Relaxed structures from a DFT study of Mn on Ga's site at the P core of the 30° Shockley partial in GaP (F-43m)

They can include metastable forms and reference structures, such as a clean host or a free molecule. Learned potentials proposed many of the starting structures, and made any amorphous part.

The defect in the dipole's cell (Ga287MnP288, charge -2, net moment 4 μB), relaxed in r2SCAN:
576
Lattice="20.6184 -18.908 0.9328 19.5518 18.908 -0.8187 0 0 15.4207" pbc="T T T"
P 12.014 9.043 -0.344
Ga 27.623 9.844 -0.274
P 16.532 5.894 -0.177
Ga 25.44 6.678 -0.196
P 18.74 9.032 -0.156
P 25.413 9.032 -0.199
Ga 14.258 9.822 -0.224
P 14.286 12.189 -0.198
P 21.068 2.743 -0.068
Ga 16.584 3.534 -0.113
Ga 23.284 3.532 -0.092
P 23.223 5.889 -0.145
Ga 18.761 6.673 -0.144
Ga 20.967 9.817 -0.15
P 20.972 12.174 -0.115
Ga 16.529 12.97 -0.125
Ga 23.195 12.966 -0.141
P 23.223 15.315 -0.071
Ga 14.586 0.382 0.04
Ga 21.175 0.385 0.042
P 16.593 15.331 -0.041
Ga 18.839 16.132 -0.015
P 12.431 -0.426 0.082
Ga 25.825 -2.746 0.229
Ga 12.454 -2.783 0.26
P 28.168 -6.67 0.388
Ga 10.313 -6.019 0.446
P 10.313 -3.715 0.445
P 30.425 -3.448 0.388
Ga 30.407 -5.835 0.48
P 8.072 -6.729 0.576
Ga 5.88 -2.768 0.674
Ga 32.694 -2.702 0.827
P 5.977 -0.437 0.839
Ga 3.838 0.383 0.923
P 39.639 -0.408 1.065
Ga 37.441 0.394 1.121
P 32.866 -0.356 1.23
P 4.085 2.75 1.171
Ga 6.369 3.509 1.284
P 6.39 5.895 1.329
Ga 33.166 3.603 1.442
P 33.202 5.951 1.476
Ga 8.642 6.656 1.502
P 10.972 2.685 1.633
P 30.953 2.886 1.608
Ga 28.76 6.734 1.61
P 28.744 9.077 1.63
Ga 10.893 9.86 1.557
Ga 13.187 3.519 1.727
P 13.16 5.89 1.658
P 26.56 5.903 1.723
Ga 15.394 6.674 1.736
P 15.386 9.039 1.716
Ga 24.302 9.819 1.737
P 17.719 2.746 1.837
P 24.405 2.748 1.838
Ga 19.941 3.529 1.848
Ga 26.614 3.542 1.776
P 19.883 5.888 1.791
Ga 22.106 6.673 1.783
P 22.08 9.03 1.774
Ga 17.621 9.821 1.769
P 17.639 12.183 1.804
P 24.299 12.17 1.769
Ga 19.871 12.972 1.822
P 9.158 -0.564 1.872
P 28.886 -0.391 1.881
Ga 24.532 0.389 1.935
P 19.924 15.332 1.904
Ga 22.158 16.137 1.885
P 15.643 -0.398 2.019
P 22.322 -0.403 1.97
Ga 11.252 0.331 1.968
Ga 17.849 0.389 1.982
P 18.014 -16.144 2.123
Ga 20.243 -15.351 2.095
P 20.231 -3.544 2.103
Ga 15.76 -2.756 2.124
Ga 22.454 -2.76 2.107
P 20.302 -12.986 2.168
Ga 15.866 -12.182 2.222
Ga 22.538 -12.205 2.183
P 15.869 -9.826 2.242
P 22.553 -9.838 2.205
Ga 24.789 -9.055 2.25
Ga 18.09 -9.044 2.203
P 18.066 -6.686 2.183
P 24.778 -6.689 2.22
Ga 20.289 -5.903 2.17
P 13.557 -3.553 2.202
P 26.972 -3.535 2.197
Ga 29.204 -2.709 2.238
Ga 30.939 0.628 2.24
Ga 13.604 -5.908 2.254
Ga 27.014 -5.898 2.289
Ga 9.181 -2.825 2.329
P 29.281 -9.864 2.391
Ga 11.419 -9.066 2.366
P 11.401 -6.723 2.389
P 31.533 -6.665 2.442
Ga 6.959 -5.929 2.517
P 6.967 -3.595 2.574
Ga 33.786 -5.91 2.652
P 33.839 -3.548 2.735
Mn 7.248 0.381 2.747
Ga 36.106 -2.778 2.827
P 2.748 -0.405 2.861
Ga 0.555 0.396 2.915
P 36.336 -0.419 3.03
Ga 34.145 0.361 3.126
P 7.506 2.746 3.22
P 34.25 2.752 3.326
Ga 32.099 6.723 3.423
Ga 9.748 3.463 3.474
Ga 29.887 3.697 3.547
P 9.788 5.858 3.461
P 29.859 6.019 3.538
P 12.02 9.055 3.512
Ga 12.014 6.674 3.558
Ga 14.26 9.832 3.632
Ga 27.634 9.841 3.577
P 14.345 2.739 3.697
P 27.727 2.758 3.696
Ga 16.576 3.525 3.745
P 16.525 5.888 3.68
P 23.229 5.891 3.708
Ga 18.756 6.671 3.712
Ga 25.446 6.685 3.656
P 18.74 9.031 3.698
P 25.418 9.04 3.654
Ga 20.968 9.819 3.705
P 14.281 12.2 3.66
P 20.979 12.178 3.739
Ga 16.524 12.974 3.734
Ga 23.205 12.974 3.711
Ga 27.801 0.375 3.824
P 21.073 2.744 3.783
Ga 23.286 3.532 3.76
P 16.578 15.334 3.824
P 23.251 15.33 3.788
Ga 18.82 16.133 3.844
P 19.001 -0.402 3.902
P 25.605 -0.404 3.901
Ga 14.471 0.384 3.926
Ga 21.205 0.387 3.887
P 21.341 -16.142 4.016
Ga 23.592 -15.358 4.03
P 16.897 -3.548 4.046
Ga 19.108 -2.759 4.02
P 12.248 -0.417 4.015
Ga 16.907 -15.351 4.067
P 16.965 -12.985 4.133
P 23.649 -12.988 4.111
Ga 19.19 -12.199 4.102
P 19.202 -9.835 4.127
Ga 21.431 -9.052 4.128
P 21.412 -6.69 4.107
Ga 16.95 -5.905 4.111
Ga 23.643 -5.908 4.133
P 23.587 -3.549 4.058
Ga 12.429 -2.767 4.128
Ga 25.816 -2.755 4.091
Ga 25.895 -12.205 4.176
P 25.917 -9.832 4.191
Ga 14.759 -9.048 4.18
P 14.737 -6.695 4.165
P 28.172 -6.665 4.242
P 30.44 -3.443 4.238
P 12.547 -9.845 4.262
Ga 28.162 -9.047 4.293
Ga 10.268 -5.903 4.315
Ga 30.413 -5.832 4.332
P 10.223 -3.535 4.322
P 8.064 -6.72 4.425
Ga 5.924 -2.755 4.555
Ga 32.731 -2.733 4.669
P 6.106 -0.41 4.705
Ga 31.007 0.625 4.721
Ga 3.92 0.387 4.792
P 39.583 -0.406 4.933
Ga 37.385 0.396 5.002
P 4.093 2.764 5.02
P 33.057 -0.412 5.074
Ga 6.359 3.566 5.08
P 6.388 5.929 5.193
Ga 33.187 3.607 5.276
P 33.211 5.953 5.33
Ga 8.645 6.666 5.347
P 30.989 2.87 5.425
Ga 10.894 9.865 5.412
P 10.936 2.677 5.494
P 13.149 5.875 5.515
Ga 28.756 6.738 5.49
P 28.744 9.078 5.493
Ga 13.179 3.499 5.592
Ga 26.605 3.545 5.612
P 19.885 5.888 5.645
P 26.556 5.905 5.578
Ga 15.387 6.665 5.592
Ga 22.108 6.671 5.635
P 15.382 9.032 5.57
P 22.079 9.028 5.628
Ga 17.619 9.815 5.623
Ga 24.301 9.812 5.592
P 24.292 12.164 5.627
P 29.063 -0.34 5.727
P 17.727 2.746 5.688
P 24.398 2.747 5.694
Ga 19.947 3.53 5.7
P 17.638 12.177 5.656
Ga 19.871 12.97 5.674
Ga 22.149 16.139 5.728
P 15.68 -0.407 5.823
P 22.302 -0.406 5.839
Ga 17.877 0.389 5.808
Ga 24.502 0.388 5.814
P 19.92 15.33 5.752
P 18 -16.142 5.982
Ga 20.231 -15.347 5.95
P 20.297 -12.983 6.023
Ga 22.532 -12.197 6.035
P 18.067 -6.687 6.042
Ga 20.289 -5.905 6.028
P 13.578 -3.571 6.031
P 20.23 -3.546 5.962
P 26.994 -3.517 6.05
Ga 15.777 -2.764 5.965
Ga 22.451 -2.762 5.966
Ga 11.153 0.357 5.998
Ga 15.872 -12.181 6.074
P 15.872 -9.826 6.1
P 22.553 -9.831 6.06
Ga 18.092 -9.045 6.059
Ga 24.79 -9.047 6.107
P 24.785 -6.68 6.076
Ga 13.617 -5.925 6.096
Ga 27.024 -5.884 6.143
Ga 29.233 -2.677 6.087
P 29.282 -9.857 6.248
Ga 11.423 -9.082 6.193
P 11.413 -6.741 6.188
P 31.531 -6.661 6.3
Ga 6.957 -5.965 6.378
Ga 9.158 -2.883 6.356
Ga 33.782 -5.907 6.517
P 6.95 -3.626 6.457
P 33.826 -3.543 6.614
Ga 36.089 -2.765 6.694
P 2.726 -0.399 6.679
Ga 0.541 0.403 6.744
Ga 7.037 0.39 6.702
P 36.266 -0.401 6.925
P 9.137 -0.593 7.047
Ga 34.058 0.42 7.047
P 7.451 2.73 7.034
P 34.236 2.785 7.193
Ga 9.746 3.45 7.344
P 9.763 5.843 7.316
Ga 32.093 6.721 7.277
Ga 29.893 3.592 7.382
P 29.875 5.948 7.384
Ga 12.004 6.661 7.414
P 12.013 9.044 7.366
Ga 27.625 9.832 7.434
P 14.371 2.739 7.549
P 27.708 2.773 7.542
P 16.533 5.895 7.534
Ga 25.441 6.675 7.514
P 25.413 9.03 7.51
Ga 14.257 9.821 7.486
P 14.284 12.189 7.513
Ga 27.877 0.421 7.618
P 21.07 2.743 7.641
Ga 16.592 3.536 7.596
Ga 23.286 3.531 7.617
P 23.223 5.889 7.565
Ga 18.762 6.674 7.566
P 18.74 9.033 7.554
Ga 20.968 9.818 7.56
P 20.971 12.176 7.595
Ga 16.527 12.969 7.586
Ga 23.195 12.964 7.567
P 23.213 15.321 7.641
P 25.664 -0.392 7.729
Ga 14.617 0.39 7.748
P 16.588 15.33 7.671
Ga 18.83 16.132 7.697
P 12.461 -0.445 7.812
P 18.975 -0.401 7.766
Ga 21.183 0.384 7.751
P 21.338 -16.137 7.866
Ga 16.906 -15.346 7.929
Ga 23.586 -15.346 7.872
P 16.889 -3.547 7.905
P 23.595 -3.542 7.911
Ga 19.102 -2.759 7.877
Ga 25.826 -2.746 7.939
P 16.964 -12.982 7.991
P 23.645 -12.98 7.964
Ga 19.189 -12.197 7.959
Ga 25.888 -12.196 8.038
P 19.204 -9.834 7.984
Ga 14.752 -9.052 8.036
Ga 21.433 -9.05 7.985
P 14.729 -6.696 8.024
P 21.417 -6.688 7.963
Ga 16.945 -5.906 7.968
Ga 23.647 -5.903 7.988
Ga 12.49 -2.809 7.972
P 12.533 -9.836 8.118
P 25.914 -9.826 8.053
Ga 28.16 -9.046 8.149
P 28.167 -6.666 8.1
P 30.425 -3.446 8.099
Ga 10.32 -6.056 8.154
Ga 30.407 -5.834 8.191
P 10.344 -3.744 8.151
P 8.073 -6.74 8.281
Ga 5.872 -2.787 8.402
Ga 32.694 -2.701 8.537
P 5.904 -0.415 8.577
Ga 3.755 0.416 8.654
P 39.62 -0.407 8.783
Ga 37.426 0.396 8.836
P 32.866 -0.354 8.939
P 4.059 2.77 8.878
Ga 6.337 3.531 8.951
P 6.384 5.902 9.043
Ga 33.166 3.601 9.153
P 33.203 5.949 9.188
Ga 8.639 6.658 9.211
P 9.21 -0.605 9.323
P 10.983 2.693 9.331
P 30.953 2.886 9.319
Ga 28.761 6.729 9.32
P 28.747 9.071 9.34
Ga 10.892 9.858 9.268
Ga 13.208 3.523 9.439
P 13.16 5.889 9.366
P 26.56 5.901 9.433
Ga 15.396 6.674 9.447
P 15.385 9.038 9.427
Ga 24.304 9.816 9.447
P 17.725 2.747 9.546
P 24.405 2.747 9.549
Ga 26.614 3.541 9.486
P 19.885 5.889 9.501
Ga 22.108 6.673 9.493
P 22.082 9.031 9.484
Ga 17.621 9.82 9.48
P 17.637 12.182 9.515
P 24.299 12.17 9.477
Ga 19.87 12.97 9.534
P 28.885 -0.39 9.592
Ga 24.534 0.389 9.646
Ga 19.946 3.531 9.557
P 19.917 15.33 9.615
Ga 22.148 16.132 9.598
P 15.664 -0.402 9.721
P 22.323 -0.403 9.682
Ga 11.308 0.363 9.673
Ga 17.865 0.39 9.689
P 18.008 -16.142 9.836
Ga 20.235 -15.346 9.807
P 20.234 -3.545 9.815
Ga 15.778 -2.761 9.832
Ga 22.455 -2.76 9.819
P 20.297 -12.983 9.881
Ga 15.867 -12.184 9.933
Ga 22.531 -12.2 9.895
P 22.55 -9.834 9.919
Ga 18.091 -9.046 9.914
P 18.069 -6.687 9.895
P 24.776 -6.685 9.935
Ga 20.291 -5.904 9.882
P 13.578 -3.568 9.913
P 26.971 -3.534 9.909
Ga 29.204 -2.708 9.95
P 15.87 -9.828 9.954
Ga 24.785 -9.048 9.967
Ga 13.616 -5.924 9.962
Ga 27.014 -5.896 10.002
Ga 9.198 -2.893 10.01
Ga 30.938 0.628 9.952
P 29.278 -9.864 10.103
Ga 11.425 -9.082 10.074
P 11.413 -6.739 10.094
P 31.532 -6.667 10.153
Ga 6.965 -5.956 10.224
P 6.978 -3.61 10.275
Ga 33.784 -5.912 10.363
P 33.836 -3.549 10.447
Ga 7.213 0.376 10.377
Ga 36.102 -2.778 10.54
P 2.715 -0.408 10.581
Ga 0.525 0.4 10.634
P 36.328 -0.419 10.745
Ga 34.139 0.362 10.84
P 7.503 2.704 10.869
P 34.248 2.752 11.039
Ga 32.099 6.723 11.135
Ga 9.785 3.439 11.195
P 9.773 5.835 11.167
P 12.014 9.043 11.222
Ga 29.886 3.697 11.259
P 29.859 6.019 11.25
Ga 12.01 6.66 11.271
Ga 14.256 9.826 11.343
Ga 27.637 9.836 11.286
P 14.354 2.741 11.407
P 27.727 2.758 11.407
P 16.529 5.89 11.39
P 23.23 5.891 11.419
Ga 18.759 6.672 11.422
Ga 25.447 6.684 11.366
P 18.742 9.033 11.409
P 25.419 9.039 11.364
Ga 20.971 9.821 11.416
P 14.277 12.195 11.37
P 20.983 12.181 11.449
Ga 16.521 12.97 11.445
Ga 23.211 12.974 11.424
Ga 27.8 0.376 11.536
P 21.074 2.745 11.495
Ga 16.584 3.528 11.454
Ga 23.287 3.532 11.471
P 16.575 15.331 11.535
P 23.259 15.333 11.492
P 19.002 -0.401 11.615
P 25.604 -0.403 11.613
Ga 14.492 0.386 11.617
Ga 21.206 0.387 11.599
Ga 18.816 16.13 11.557
P 21.333 -16.139 11.729
Ga 23.58 -15.349 11.748
Ga 19.11 -2.759 11.732
P 12.275 -0.42 11.688
Ga 16.905 -15.349 11.78
P 16.963 -12.984 11.846
P 23.643 -12.984 11.825
Ga 19.187 -12.197 11.816
P 19.2 -9.834 11.84
Ga 21.429 -9.051 11.842
P 21.411 -6.689 11.82
Ga 16.951 -5.905 11.823
Ga 23.641 -5.906 11.846
P 16.899 -3.548 11.761
P 23.586 -3.547 11.771
Ga 12.44 -2.775 11.826
Ga 25.815 -2.754 11.803
Ga 25.89 -12.209 11.896
P 25.916 -9.836 11.905
Ga 14.76 -9.049 11.893
P 14.738 -6.696 11.88
P 30.439 -3.445 11.949
P 12.548 -9.845 11.976
Ga 28.16 -9.05 12.006
P 28.17 -6.668 11.954
Ga 10.275 -5.913 12.009
Ga 30.412 -5.834 12.044
P 10.236 -3.544 12.008
P 8.07 -6.726 12.134
Ga 5.942 -2.785 12.255
Ga 32.729 -2.734 12.38
P 6.162 -0.423 12.354
Ga 31.006 0.625 12.433
Ga 3.934 0.384 12.471
P 39.571 -0.409 12.65
Ga 37.376 0.397 12.716
P 4.094 2.752 12.726
P 33.054 -0.413 12.787
Ga 6.364 3.509 12.811
P 6.397 5.888 12.888
Ga 33.186 3.609 12.989
P 33.209 5.955 13.044
P 30.988 2.87 13.136
Ga 8.647 6.651 13.066
Ga 10.892 9.858 13.124
P 10.953 2.68 13.2
P 13.153 5.878 13.226
Ga 28.755 6.742 13.201
P 28.743 9.082 13.207
Ga 13.187 3.504 13.303
Ga 26.605 3.547 13.323
P 26.556 5.907 13.289
Ga 15.39 6.668 13.302
Ga 22.109 6.672 13.346
P 15.383 9.034 13.28
P 22.08 9.028 13.339
Ga 17.62 9.817 13.333
Ga 24.302 9.814 13.303
P 24.297 12.165 13.338
P 29.062 -0.341 13.438
P 17.726 2.747 13.4
P 24.398 2.748 13.405
Ga 19.946 3.53 13.411
P 19.886 5.889 13.355
P 17.64 12.178 13.366
Ga 19.873 12.97 13.385
Ga 22.16 16.137 13.441
P 15.67 -0.403 13.533
Ga 17.869 0.39 13.518
Ga 24.501 0.389 13.526
P 19.927 15.33 13.459
P 22.299 -0.404 13.552
Ga 11.127 0.34 13.63
P 17.999 -16.142 13.694
Ga 20.23 -15.347 13.668
P 20.295 -12.983 13.736
Ga 20.287 -5.903 13.741
P 13.567 -3.562 13.746
P 20.228 -3.545 13.676
Ga 15.767 -2.76 13.675
Ga 22.449 -2.76 13.678
Ga 15.871 -12.179 13.788
Ga 22.531 -12.199 13.754
P 15.87 -9.823 13.814
P 22.553 -9.833 13.773
Ga 18.09 -9.043 13.773
Ga 24.79 -9.048 13.82
P 18.065 -6.685 13.756
P 24.784 -6.681 13.787
Ga 13.611 -5.916 13.806
P 26.994 -3.518 13.761
Ga 29.232 -2.677 13.797
Ga 11.42 -9.071 13.904
P 11.407 -6.729 13.9
Ga 27.024 -5.885 13.854
P 29.281 -9.869 13.957
P 31.529 -6.666 14.01
Ga 9.17 -2.841 14.029
Ga 6.963 -5.96 14.087
Ga 33.78 -5.91 14.228
P 6.969 -3.628 14.158
P 33.826 -3.546 14.325
Ga 36.089 -2.767 14.406
P 2.757 -0.404 14.372
Ga 0.565 0.398 14.442
Ga 7.133 0.36 14.396
P 9.22 -0.591 14.585
P 36.264 -0.403 14.64
Ga 34.057 0.42 14.76
P 7.468 2.71 14.755
P 34.237 2.785 14.904
P 9.768 5.833 15.029
Ga 32.091 6.729 14.989
Ga 9.758 3.433 15.062
Ga 29.893 3.594 15.093
P 29.874 5.951 15.096
Ga 12.003 6.66 15.127
Ga 27.876 0.422 15.329
P 14.365 2.738 15.263
P 27.708 2.774 15.252
P 25.663 -0.392 15.439
P 18.964 -0.399 15.479
P 21.348 -16.142 15.575
Ga 23.601 -15.361 15.601
Ga 16.906 -15.346 15.641
P 16.879 -3.542 15.618
P 23.595 -3.542 15.622
Ga 19.094 -2.757 15.589
P 16.964 -12.982 15.703
P 23.651 -12.991 15.673
Ga 19.189 -12.197 15.673
Ga 25.899 -12.217 15.745
P 19.204 -9.834 15.695
Ga 21.433 -9.05 15.697
Ga 14.747 -9.043 15.749
P 14.721 -6.687 15.737
P 21.416 -6.688 15.673
Ga 16.938 -5.9 15.68
Ga 23.647 -5.903 15.698
P 12.528 -9.826 15.831
P 25.918 -9.841 15.755
Ga 28.16 -9.052 15.859
